Relaxed structures from a DFT study of interstitial H in HfO2 (P21/c)

They can include metastable forms and reference structures, such as a clean host or a free molecule. Learned potentials proposed many of the starting structures, and made any amorphous part.

A periodic cell (HHf48O96, net moment 1 μB), relaxed in HSE06:
145
Lattice="-4.2489 10.3633 -5.2169 4.2489 10.3633 5.2169 11.0918 -5.1816 -5.2374" pbc="T T T"
Hf 7.724 5.376 -8.912
H 8.271 7.729 -8.247
O 6.14 6.505 -7.956
O 6.641 3.837 -7.733
O 6.597 9.066 -7.724
O 8.472 0.856 -7.039
O 8.432 5.945 -6.975
O 3.356 6.048 -7.033
O 8.476 11.23 -7.043
Hf 5.079 4.967 -6.751
Hf 5.065 10.153 -6.748
Hf 7.302 2.369 -6.319
Hf 2.184 7.555 -6.312
Hf 7.314 7.562 -6.347
O 9.023 -1.726 -6.036
O 9.039 3.42 -6.047
O 3.902 3.46 -6.03
O -1.21 8.644 -6.022
O 3.896 8.645 -6.029
O 9.031 8.641 -6.045
O 10.848 11.618 -5.352
O 10.864 -3.926 -5.341
O 10.851 1.245 -5.346
O 5.731 1.254 -5.346
O 0.618 6.437 -5.337
O 5.728 6.437 -5.346
O 10.847 6.433 -5.35
O 0.626 11.623 -5.338
O 5.731 11.622 -5.343
O 6.217 3.922 -5.122
O 1.098 9.108 -5.112
O 6.213 9.106 -5.121
O 8.037 1.72 -4.427
O 2.928 6.901 -4.424
O 8.042 6.913 -4.432
O -2.138 12.043 -4.432
O 2.929 12.084 -4.424
O 8.041 12.079 -4.434
Hf 9.76 7.985 -4.151
Hf 9.753 -2.374 -4.143
Hf 4.647 2.806 -4.145
Hf 9.758 2.802 -4.148
Hf -0.465 7.985 -4.135
Hf 4.652 7.984 -4.149
Hf -0.43 13.177 -4.144
Hf 4.647 13.168 -4.143
Hf 9.756 13.164 -4.149
Hf 6.86 0.214 -3.71
Hf 11.977 0.221 -3.712
Hf 1.755 5.397 -3.702
Hf 6.872 5.404 -3.72
Hf 11.983 5.395 -3.712
Hf 1.757 10.575 -3.7
Hf 6.866 10.574 -3.71
Hf 11.983 10.574 -3.714
Hf 6.867 15.757 -3.707
O 8.566 -0.874 -3.429
O 3.471 4.309 -3.42
O 8.59 4.315 -3.436
O -1.64 9.487 -3.411
O 3.474 9.492 -3.421
O 8.588 9.494 -3.431
O 3.474 14.676 -3.421
O 8.582 14.669 -3.425
O 5.294 1.335 -2.733
O 10.413 1.344 -2.736
O 0.186 6.511 -2.723
O 5.302 6.514 -2.734
O 10.418 6.516 -2.738
O 0.183 11.696 -2.722
O 5.3 11.695 -2.733
O 10.416 11.692 -2.74
O 5.299 16.878 -2.733
O 5.777 -1.335 -2.507
O 0.671 3.844 -2.497
O 5.783 3.847 -2.512
O 10.898 3.851 -2.512
O 0.674 9.021 -2.501
O 5.782 9.027 -2.508
O 10.896 9.025 -2.515
O 0.676 14.209 -2.505
O 5.78 14.208 -2.506
O 2.498 0.872 -1.815
O 7.601 0.875 -1.824
O 2.498 6.051 -1.812
O 7.611 6.052 -1.825
O 12.729 6.053 -1.825
O 2.497 11.231 -1.812
O 7.61 11.232 -1.821
O 2.499 16.417 -1.813
Hf 4.214 -0.215 -1.531
Hf -0.898 4.962 -1.523
Hf 4.217 4.967 -1.536
Hf 9.328 4.967 -1.541
Hf -0.895 10.132 -1.515
Hf 4.215 10.145 -1.533
Hf 9.328 10.146 -1.542
Hf -0.892 15.333 -1.528
Hf 4.216 15.327 -1.531
Hf 1.323 2.376 -1.094
Hf 6.438 2.378 -1.102
Hf 11.548 2.376 -1.103
Hf 1.324 7.553 -1.088
Hf 6.436 7.555 -1.099
Hf 11.549 7.555 -1.103
Hf 1.321 12.735 -1.087
Hf 6.436 12.736 -1.096
Hf 1.324 17.92 -1.086
O 3.046 3.459 -0.807
O 8.156 3.461 -0.818
O 13.269 3.46 -0.822
O 3.04 8.641 -0.807
O 8.152 8.643 -0.816
O 3.04 13.823 -0.809
O 4.869 6.437 -0.121
O 9.981 6.436 -0.129
O 4.868 11.617 -0.12
O 0.246 3.914 0.123
O 5.36 3.929 0.101
O 10.463 3.924 0.098
O 0.239 9.102 0.115
O 5.35 9.105 0.106
O 10.461 9.104 0.095
O 0.241 14.287 0.109
O 5.349 14.287 0.106
O 0.236 19.468 0.121
O 2.064 6.904 0.803
O 7.181 6.902 0.789
O 12.29 6.898 0.785
O 2.066 12.081 0.799
O 7.178 12.081 0.792
O 2.065 17.262 0.801
Hf 3.783 7.989 1.081
Hf 8.897 7.987 1.073
Hf 3.783 13.167 1.079
Hf 6.01 5.403 1.516
Hf 6.004 10.577 1.516
O 2.623 4.322 1.788
O 2.611 9.494 1.807
O 7.719 9.49 1.798
O 2.61 14.671 1.805
O 4.44 6.518 2.492
O 4.437 11.698 2.494
O 4.917 9.029 2.722
Hf 3.353 10.149 3.697

A periodic cell (HHf48O96, charge +1), relaxed in HSE06:
145
Lattice="-4.2489 10.3633 -5.2169 4.2489 10.3633 5.2169 11.0918 -5.1816 -5.2374" pbc="T T T"
Hf 7.726 5.392 -8.93
O 6.165 6.519 -7.956
O 6.647 3.843 -7.729
O 6.656 9.029 -7.732
O 8.476 0.852 -7.053
O 8.464 6.036 -7.035
O 3.364 6.058 -7.042
O 8.478 11.23 -7.042
Hf 5.087 4.971 -6.753
Hf 5.091 10.153 -6.76
Hf 7.293 2.363 -6.321
Hf 2.218 7.581 -6.307
Hf 7.303 7.557 -6.32
O 9.034 -1.727 -6.063
O 9.016 3.432 -6.045
O 3.902 3.472 -6.026
O -1.191 8.621 -6.042
O 9.036 8.629 -6.041
O 3.919 8.654 -6.022
O 10.849 1.247 -5.358
O 10.853 -3.936 -5.348
O 5.725 1.256 -5.34
O 5.735 6.44 -5.342
O 10.803 6.407 -5.341
O 0.643 6.463 -5.344
O 0.624 11.623 -5.327
O 5.738 11.624 -5.345
O 10.852 11.604 -5.344
O 6.216 3.922 -5.119
O 1.111 9.12 -5.113
O 6.224 9.112 -5.116
O 8.042 1.714 -4.434
O 2.941 6.905 -4.42
O 8.033 6.912 -4.419
O -2.184 12.083 -4.408
O 2.939 12.09 -4.425
O 8.042 12.086 -4.427
Hf 9.769 -2.374 -4.155
Hf 4.665 13.178 -4.17
Hf 4.651 2.807 -4.137
Hf 9.761 2.8 -4.148
Hf -0.459 7.99 -4.14
Hf 4.661 7.989 -4.137
Hf 9.741 7.992 -4.132
Hf -0.468 13.17 -4.144
Hf 9.765 13.162 -4.147
Hf 6.873 0.213 -3.706
Hf 11.985 0.213 -3.72
Hf 1.761 5.4 -3.702
Hf 6.87 5.393 -3.705
Hf 11.989 5.385 -3.705
Hf 1.763 10.585 -3.701
Hf 6.864 10.586 -3.705
Hf 11.986 10.576 -3.719
Hf 6.895 15.761 -3.722
O 8.592 -0.874 -3.429
O 3.469 4.31 -3.419
O 8.593 4.316 -3.436
O -1.643 9.488 -3.421
O 3.471 9.493 -3.409
O 8.582 9.501 -3.426
O 3.502 14.69 -3.43
O 8.599 14.678 -3.432
O 5.303 1.333 -2.726
O 10.42 1.334 -2.741
O 0.191 6.511 -2.734
O 5.305 6.517 -2.726
O 10.421 6.519 -2.736
O 0.167 11.679 -2.71
O 5.287 11.717 -2.723
O 10.414 11.694 -2.735
O 5.304 16.877 -2.732
O 5.788 -1.34 -2.512
O 0.67 3.833 -2.498
O 5.781 3.847 -2.507
O 10.902 3.847 -2.517
O 0.671 9.028 -2.502
O 5.782 9.031 -2.501
O 10.895 9.032 -2.521
O 0.664 14.185 -2.499
O 5.803 14.218 -2.511
O 2.497 0.858 -1.804
O 7.615 0.868 -1.819
O 2.496 6.049 -1.812
O 7.613 6.049 -1.812
O 12.732 6.047 -1.828
O 7.605 11.235 -1.813
O 2.512 11.286 -1.814
O 2.495 16.346 -1.763
Hf 4.293 15.42 -1.573
Hf 4.225 -0.214 -1.53
Hf -0.891 4.97 -1.535
Hf 4.218 4.969 -1.53
Hf 9.336 4.972 -1.544
Hf -0.926 10.109 -1.529
Hf 4.218 10.13 -1.528
Hf 9.331 10.151 -1.537
Hf -0.904 15.335 -1.531
H 3.476 12.9 -1.44
Hf 1.331 2.37 -1.075
Hf 6.442 2.375 -1.096
Hf 11.556 2.376 -1.106
Hf 1.323 7.556 -1.088
Hf 6.439 7.552 -1.09
Hf 11.556 7.56 -1.109
Hf 1.164 12.687 -1.087
Hf 6.453 12.744 -1.093
Hf 1.33 17.913 -1.081
O 3.112 13.667 -0.962
O 3.046 3.458 -0.806
O 8.163 3.46 -0.828
O 13.275 3.452 -0.822
O 3.037 8.648 -0.803
O 8.156 8.641 -0.815
O 4.873 6.438 -0.116
O 9.988 6.442 -0.125
O 4.85 11.634 -0.123
O 0.242 3.923 0.108
O 5.357 3.928 0.109
O 10.478 3.931 0.087
O 0.235 9.098 0.11
O 5.352 9.111 0.105
O 10.471 9.11 0.09
O 0.253 14.266 0.103
O 5.291 14.303 0.095
O 0.244 19.456 0.111
O 2.068 6.903 0.802
O 7.176 6.908 0.815
O 12.301 6.908 0.777
O 2.048 12.096 0.781
O 7.164 12.096 0.799
O 2.066 17.274 0.807
Hf 3.79 7.981 1.084
Hf 8.903 7.995 1.062
Hf 3.803 13.128 1.138
Hf 6.014 5.383 1.519
Hf 6.017 10.567 1.521
O 2.631 14.677 1.732
O 2.616 4.319 1.798
O 2.617 9.493 1.805
O 7.735 9.504 1.789
O 4.458 6.508 2.499
O 4.44 11.69 2.5
O 4.925 9.022 2.719
Hf 3.354 10.134 3.7

A periodic cell (HHf48O96, charge -1), relaxed in HSE06:
145
Lattice="-4.2489 10.3633 -5.2169 4.2489 10.3633 5.2169 11.0918 -5.1816 -5.2374" pbc="T T T"
Hf 7.733 5.4 -8.933
O 6.177 6.523 -7.953
O 6.647 3.847 -7.735
O 6.659 9.034 -7.717
O 8.477 0.869 -7.036
O 3.359 6.031 -7.046
O 8.485 6.056 -7.044
O 8.483 11.239 -7.04
Hf 5.069 4.978 -6.769
Hf 5.081 10.154 -6.744
Hf 7.301 2.38 -6.318
Hf 2.2 7.534 -6.334
Hf 7.31 7.556 -6.308
O 9.019 -1.719 -6.001
O 3.918 3.459 -6.045
O 9.02 3.47 -6.032
O -1.208 8.64 -6.021
O 3.92 8.629 -6.047
O 9.027 8.645 -6.02
O 10.85 11.616 -5.351
O 10.845 -3.923 -5.348
O 5.742 1.263 -5.35
O 10.844 1.256 -5.346
O 0.623 6.436 -5.332
O 5.746 6.435 -5.345
O 10.858 6.441 -5.348
O 0.612 11.621 -5.339
O 5.74 11.596 -5.336
O 6.223 3.929 -5.118
O 1.101 9.099 -5.112
O 6.226 9.092 -5.11
O 8.041 1.741 -4.424
O 2.938 6.89 -4.435
O 8.064 6.891 -4.425
O -2.181 12.083 -4.417
O 2.913 12.071 -4.435
O 8.059 12.082 -4.436
Hf 4.658 2.809 -4.152
Hf 9.773 13.174 -4.158
Hf 9.769 -2.343 -4.127
Hf 9.767 2.818 -4.139
Hf -0.466 7.981 -4.137
Hf 4.654 7.978 -4.148
Hf 9.784 7.979 -4.128
Hf -0.465 13.172 -4.14
Hf 4.621 13.156 -4.126
Hf 6.88 15.764 -3.818
Hf 6.874 0.215 -3.713
Hf 11.985 0.224 -3.709
Hf 1.753 5.396 -3.701
Hf 6.889 5.393 -3.694
Hf 12.015 5.414 -3.728
Hf 1.751 10.568 -3.713
Hf 6.882 10.575 -3.705
Hf 11.98 10.562 -3.701
O 8.605 14.698 -3.467
O 8.632 -0.796 -3.432
O 3.47 4.305 -3.423
O 8.606 4.313 -3.402
O -1.64 9.489 -3.41
O 3.473 9.482 -3.432
O 8.592 9.476 -3.42
O 3.461 14.678 -3.421
O 5.307 1.339 -2.738
O 10.424 1.349 -2.728
O 0.187 6.514 -2.723
O 5.307 6.511 -2.737
O 10.449 6.475 -2.717
O 0.189 11.696 -2.73
O 5.307 11.682 -2.737
O 10.423 11.694 -2.742
O 5.299 16.88 -2.719
O 5.792 -1.328 -2.498
O 0.667 3.851 -2.494
O 5.781 3.85 -2.511
O 10.931 3.851 -2.508
O 0.668 9.026 -2.501
O 5.781 9.024 -2.508
O 10.894 8.987 -2.499
O 0.664 14.215 -2.505
O 5.777 14.202 -2.511
O 12.948 6.25 -2.027
O 2.508 0.88 -1.803
O 7.606 0.865 -1.807
O 2.502 6.057 -1.821
O 7.62 6.056 -1.811
O 2.51 11.239 -1.848
O 7.628 11.241 -1.832
O 2.498 16.414 -1.809
Hf 4.219 -0.214 -1.527
Hf -0.91 4.946 -1.51
Hf 4.218 4.967 -1.538
Hf 9.379 4.978 -1.498
Hf -0.894 10.147 -1.524
Hf 4.219 10.144 -1.54
Hf 9.351 10.122 -1.529
Hf -0.898 15.325 -1.519
Hf 4.236 15.337 -1.543
Hf 1.324 2.376 -1.091
Hf 6.441 2.381 -1.101
Hf 11.55 2.38 -1.096
Hf 1.318 7.552 -1.089
Hf 6.448 7.556 -1.09
Hf 1.337 12.737 -1.111
Hf 6.446 12.738 -1.113
Hf 1.326 17.916 -1.088
Hf 11.583 7.419 -1.025
O 3.037 3.47 -0.805
O 8.136 3.468 -0.816
O 13.273 3.482 -0.834
O 3.033 8.646 -0.814
O 8.117 8.686 -0.793
O 3.046 13.837 -0.819
H 11.609 5.489 -0.537
O 4.86 6.436 -0.13
O 9.767 6.513 -0.077
O 4.881 11.624 -0.14
O 10.385 3.834 0.126
O 0.254 3.934 0.119
O 5.345 3.928 0.103
O 0.242 9.107 0.107
O 5.337 9.116 0.101
O 10.45 9.121 0.109
O 0.247 14.281 0.117
O 5.353 14.286 0.107
O 0.252 19.468 0.112
O 2.111 12.046 0.703
O 2.074 6.89 0.789
O 7.126 6.947 0.826
O 7.19 12.088 0.781
O 2.067 17.251 0.803
O 12.23 7.071 0.936
Hf 3.793 7.983 1.072
Hf 8.893 7.998 1.097
Hf 3.786 13.165 1.069
Hf 6.002 5.405 1.517
Hf 6.019 10.587 1.506
O 2.604 4.306 1.813
O 2.609 9.463 1.799
O 7.718 9.517 1.817
O 2.601 14.651 1.816
O 4.434 6.517 2.493
O 4.488 11.704 2.469
O 4.927 9.031 2.713
Hf 3.368 10.157 3.664

A periodic cell (HHf48O96, net moment 1 μB), relaxed in HSE06:
145
Lattice="-4.2489 10.3633 -5.2169 4.2489 10.3633 5.2169 11.0918 -5.1816 -5.2374" pbc="T T T"
Hf 7.75 5.394 -8.917
O 6.165 6.515 -7.959
O 6.65 3.846 -7.731
O 6.651 9.026 -7.735
O 8.478 0.851 -7.054
O 8.484 11.239 -7.051
O 3.363 6.057 -7.043
O 8.478 6.058 -7.038
Hf 5.09 4.972 -6.757
Hf 5.092 10.151 -6.765
Hf 7.317 2.376 -6.325
Hf 2.21 7.577 -6.307
Hf 7.311 7.555 -6.316
O 9.035 -1.729 -6.064
O 9.033 3.442 -6.044
O 3.901 3.475 -6.028
O -1.191 8.624 -6.043
O 3.915 8.649 -6.034
O 9.011 8.657 -6.026
O 10.854 -3.934 -5.351
O 10.852 1.238 -5.36
O 5.741 11.63 -5.357
O 10.85 11.615 -5.351
O 5.732 1.263 -5.345
O 5.724 6.438 -5.349
O 10.64 6.448 -5.252
O 0.639 6.456 -5.343
O 0.632 11.624 -5.342
O 6.218 3.927 -5.123
O 1.111 9.118 -5.12
O 6.211 9.124 -5.121
O 2.951 12.083 -4.453
O 8.042 1.715 -4.437
O 2.939 6.904 -4.424
O 7.988 6.951 -4.392
O -2.18 12.084 -4.417
O 8.044 12.091 -4.432
Hf 9.774 -2.379 -4.156
Hf 9.756 2.809 -4.152
Hf 4.665 13.175 -4.174
Hf 9.77 13.166 -4.15
Hf 4.655 2.809 -4.145
Hf -0.462 7.998 -4.134
Hf 4.666 7.987 -4.145
Hf 9.745 8 -4.12
Hf -0.46 13.175 -4.138
Hf 6.874 0.212 -3.714
Hf 11.986 0.214 -3.721
Hf 1.758 5.402 -3.704
Hf 6.87 5.402 -3.706
Hf 11.969 5.384 -3.73
Hf 1.773 10.589 -3.705
Hf 6.869 10.588 -3.709
Hf 11.979 10.575 -3.727
Hf 6.89 15.76 -3.716
O 8.592 -0.876 -3.437
O 3.467 4.31 -3.424
O 8.587 4.324 -3.431
O -1.63 9.488 -3.413
O 3.482 9.487 -3.427
O 8.574 9.52 -3.408
O 3.499 14.685 -3.431
O 8.595 14.675 -3.431
O 0.153 11.673 -2.751
O 5.304 1.331 -2.736
O 10.42 1.331 -2.747
O 0.189 6.512 -2.734
O 5.3 6.516 -2.727
O 10.412 6.522 -2.699
O 5.312 11.718 -2.737
O 10.418 11.699 -2.739
O 5.297 16.873 -2.724
O 5.786 -1.342 -2.515
O 0.668 3.833 -2.503
O 5.777 3.846 -2.514
O 10.894 3.846 -2.516
O 0.704 9.021 -2.515
O 5.79 9.027 -2.506
O 10.899 9.036 -2.51
O 0.649 14.178 -2.506
O 5.8 14.219 -2.509
O 2.592 11.319 -1.877
O 2.498 0.86 -1.809
O 7.616 0.867 -1.831
O 2.497 6.049 -1.818
O 7.604 6.043 -1.801
O 12.733 6.052 -1.834
O 7.608 11.241 -1.805
O 2.49 16.345 -1.76
Hf 4.278 15.403 -1.567
Hf 4.226 -0.214 -1.532
Hf -0.892 4.968 -1.536
Hf 4.217 4.968 -1.534
Hf 9.337 4.977 -1.541
Hf 4.222 10.134 -1.544
Hf -0.852 10.152 -1.509
Hf 9.331 10.155 -1.535
H 3.423 12.879 -1.474
Hf -0.894 15.318 -1.527
Hf 1.332 2.37 -1.076
Hf 6.444 2.374 -1.107
Hf 11.558 2.374 -1.113
Hf 1.323 7.558 -1.089
Hf 6.436 7.551 -1.087
Hf 11.555 7.554 -1.107
Hf 6.45 12.744 -1.094
Hf 1.327 17.917 -1.082
Hf 1.143 12.603 -1.046
O 3.107 13.651 -0.962
O 3.045 3.462 -0.81
O 8.165 3.459 -0.833
O 13.274 3.459 -0.822
O 8.156 8.638 -0.811
O 3.041 8.652 -0.807
O 4.87 6.433 -0.117
O 9.984 6.441 -0.108
O 4.857 11.627 -0.121
O 0.244 3.918 0.106
O 5.363 3.925 0.1
O 10.476 3.934 0.089
O 0.238 9.061 0.124
O 5.356 9.107 0.107
O 10.467 9.109 0.093
O 0.232 14.285 0.111
O 5.29 14.302 0.095
O 0.247 19.46 0.111
O 2.077 6.895 0.793
O 7.17 6.905 0.822
O 12.303 6.902 0.778
O 2.037 12.097 0.796
O 7.167 12.097 0.799
O 2.063 17.277 0.806
Hf 3.787 7.986 1.082
Hf 8.897 7.99 1.065
Hf 3.795 13.128 1.126
Hf 6.003 5.371 1.527
Hf 6.014 10.569 1.517
O 2.63 14.679 1.728
O 2.602 4.308 1.802
O 2.611 9.49 1.801
O 7.733 9.505 1.788
O 4.458 6.513 2.497
O 4.439 11.692 2.495
O 4.923 9.028 2.717
Hf 3.348 10.14 3.694

A periodic cell (HHf48O96, net moment 1 μB), relaxed in HSE06:
145
Lattice="-4.2489 10.3633 -5.2169 4.2489 10.3633 5.2169 11.0918 -5.1816 -5.2374" pbc="T T T"
Hf 7.733 5.4 -8.931
O 6.168 6.521 -7.956
O 6.653 3.848 -7.735
O 6.65 9.033 -7.73
O 8.478 0.873 -7.043
O 3.361 6.041 -7.039
O 8.477 6.054 -7.044
O 8.475 11.231 -7.04
Hf 5.08 4.969 -6.758
Hf 5.078 10.151 -6.755
Hf 7.303 2.38 -6.321
Hf 2.191 7.549 -6.326
Hf 7.302 7.559 -6.318
O 9.022 -1.715 -6.039
O 3.909 3.46 -6.037
O 9.022 3.464 -6.039
O -1.206 8.641 -6.028
O 3.91 8.638 -6.043
O 9.023 8.641 -6.037
O 10.847 1.261 -5.351
O 10.852 11.618 -5.352
O 10.843 -3.925 -5.35
O 5.736 1.262 -5.347
O 0.622 6.438 -5.34
O 5.737 6.438 -5.345
O 10.85 6.438 -5.35
O 0.611 11.618 -5.338
O 5.733 11.609 -5.343
O 6.217 3.929 -5.122
O 1.103 9.106 -5.116
O 6.218 9.102 -5.119
O 8.041 1.734 -4.429
O 2.932 6.901 -4.431
O 8.049 6.901 -4.431
O -2.186 12.087 -4.418
O 2.918 12.077 -4.43
O 8.045 12.087 -4.433
Hf 9.769 13.165 -4.155
Hf 9.765 -2.36 -4.143
Hf 4.65 2.81 -4.148
Hf 9.762 2.81 -4.15
Hf -0.463 7.989 -4.14
Hf 4.647 7.988 -4.147
Hf 9.765 7.986 -4.147
Hf -0.467 13.17 -4.137
Hf 4.632 13.163 -4.138
Hf 6.871 0.222 -3.708
Hf 11.984 0.219 -3.714
Hf 1.756 5.399 -3.705
Hf 6.869 5.399 -3.709
Hf 11.984 5.397 -3.721
Hf 1.751 10.575 -3.703
Hf 6.868 10.578 -3.71
Hf 11.985 10.579 -3.713
Hf 6.884 15.755 -3.737
O 8.608 -0.83 -3.437
O 3.472 4.313 -3.424
O 8.592 4.317 -3.426
O -1.638 9.495 -3.417
O 3.472 9.492 -3.424
O 8.59 9.494 -3.429
O 3.465 14.671 -3.419
O 8.601 14.676 -3.435
O 5.3 1.337 -2.735
O 10.42 1.346 -2.736
O 0.189 6.517 -2.728
O 5.302 6.518 -2.735
O 10.433 6.517 -2.731
O 0.188 11.699 -2.725
O 5.3 11.695 -2.734
O 10.417 11.699 -2.741
O 5.298 16.879 -2.735
O 5.787 -1.332 -2.511
O 0.669 3.846 -2.503
O 5.78 3.85 -2.511
O 10.906 3.858 -2.505
O 0.668 9.028 -2.501
O 5.783 9.03 -2.51
O 10.897 9.031 -2.507
O 0.667 14.211 -2.5
O 5.783 14.21 -2.511
O 2.497 0.87 -1.813
O 7.606 0.87 -1.816
O 2.498 6.055 -1.816
O 7.61 6.055 -1.821
O 12.772 6.092 -1.842
O 2.498 11.235 -1.816
O 7.61 11.237 -1.823
O 2.499 16.413 -1.814
Hf 4.217 -0.216 -1.534
Hf -0.895 4.968 -1.526
Hf 4.215 4.968 -1.535
Hf 9.322 4.964 -1.533
Hf 4.216 10.149 -1.535
Hf -0.898 10.15 -1.528
Hf 9.325 10.153 -1.538
Hf -0.898 15.328 -1.524
Hf 4.224 15.331 -1.538
Hf 1.324 2.378 -1.09
Hf 6.427 2.375 -1.099
Hf 11.545 2.37 -1.102
Hf 1.323 7.557 -1.091
Hf 6.437 7.56 -1.097
Hf 11.542 7.578 -1.085
Hf 1.326 12.74 -1.091
Hf 6.436 12.744 -1.101
Hf 1.33 17.913 -1.091
O 3.04 3.463 -0.811
O 8.134 3.463 -0.819
O 13.284 3.451 -0.839
O 3.04 8.645 -0.81
O 8.151 8.648 -0.816
O 3.043 13.826 -0.809
H 12.087 5.226 -0.421
O 4.868 6.44 -0.124
O 9.957 6.449 -0.129
O 4.872 11.622 -0.124
O 0.242 3.932 0.108
O 5.345 3.926 0.104
O 10.414 3.888 0.103
O 0.24 9.11 0.113
O 5.35 9.11 0.101
O 10.46 9.116 0.094
O 0.238 14.287 0.116
O 5.353 14.29 0.102
O 0.245 19.471 0.106
O 2.067 6.903 0.798
O 7.173 6.907 0.794
O 2.07 12.081 0.795
O 7.182 12.087 0.788
O 2.068 17.264 0.798
O 12.25 7.009 0.852
Hf 3.785 7.988 1.076
Hf 8.898 7.985 1.076
Hf 3.786 13.171 1.077
Hf 6.002 5.398 1.514
Hf 6.013 10.582 1.509
O 2.608 4.313 1.803
O 2.614 9.494 1.804
O 7.725 9.496 1.795
O 2.609 14.674 1.804
O 4.437 6.517 2.49
O 4.445 11.695 2.488
O 4.93 9.025 2.711
Hf 3.389 10.139 3.683
